Relaxed crystal structures

Cs2NaAsI6 (Fm-3m), relaxed in r2SCAN+rVV10:
{"group": "Fm-3m", "cell": {"a": 11.846}, "sites": [["Cs", "8c", 0.25, 0.25, 0.25], ["Na", "4a", 0, 0, 0], ["As", "4b", 0.5, 0.5, 0.5], ["I", "24e", 0.2594, 0, 0]]}

Cs2NaGaI6 (Fm-3m), relaxed in r2SCAN+rVV10:
{"group": "Fm-3m", "cell": {"a": 11.742}, "sites": [["Cs", "8c", 0.25, 0.25, 0.25], ["Na", "4a", 0, 0, 0], ["Ga", "4b", 0.5, 0.5, 0.5], ["I", "24e", 0.2628, 0, 0]]}

Cs2NaGaI6 (I4/m), relaxed in r2SCAN+rVV10:
{"group": "I4/m", "cell": {"a": 8.215, "c": 11.987}, "sites": [["Na", "2a", 0, 0, 0], ["Ga", "2b", 0, 0, 0.5], ["Cs", "4d", 0, 0.5, 0.25], ["I", "4e", 0, 0, 0.2644], ["I", "8h", 0.2979, 0.2285, 0]]}

Fr2NaAsI6 (Fm-3m), relaxed in r2SCAN+rVV10:
{"group": "Fm-3m", "cell": {"a": 11.887}, "sites": [["Fr", "8c", 0.25, 0.25, 0.25], ["Na", "4a", 0, 0, 0], ["As", "4b", 0.5, 0.5, 0.5], ["I", "24e", 0.2598, 0, 0]]}

Fr2NaInI6 (Fm-3m), relaxed in r2SCAN+rVV10:
{"group": "Fm-3m", "cell": {"a": 11.991}, "sites": [["Fr", "8c", 0.25, 0.25, 0.25], ["Na", "4a", 0, 0, 0], ["In", "4b", 0.5, 0.5, 0.5], ["I", "24e", 0.2575, 0, 0]]}

Fr2NaAlI6 (Fm-3m), relaxed in r2SCAN+rVV10:
{"group": "Fm-3m", "cell": {"a": 11.752}, "sites": [["Fr", "8c", 0.25, 0.25, 0.25], ["Na", "4a", 0, 0, 0], ["Al", "4b", 0.5, 0.5, 0.5], ["I", "24e", 0.2648, 0, 0]]}

Fr2NaSbI6 (I4/m), relaxed in r2SCAN+rVV10:
{"group": "I4/m", "cell": {"a": 8.487, "c": 12.382}, "sites": [["Na", "2a", 0, 0, 0], ["Sb", "2b", 0, 0, 0.5], ["Fr", "4d", 0, 0.5, 0.25], ["I", "4e", 0, 0, 0.2561], ["I", "8h", 0.2945, 0.212, 0]]}

Fr2NaAsI6 (Fm-3m), relaxed in r2SCAN:
{"group": "Fm-3m", "cell": {"a": 12.052}, "sites": [["Fr", "8c", 0.25, 0.25, 0.25], ["Na", "4a", 0, 0, 0], ["As", "4b", 0.5, 0.5, 0.5], ["I", "24e", 0.2615, 0, 0]]}
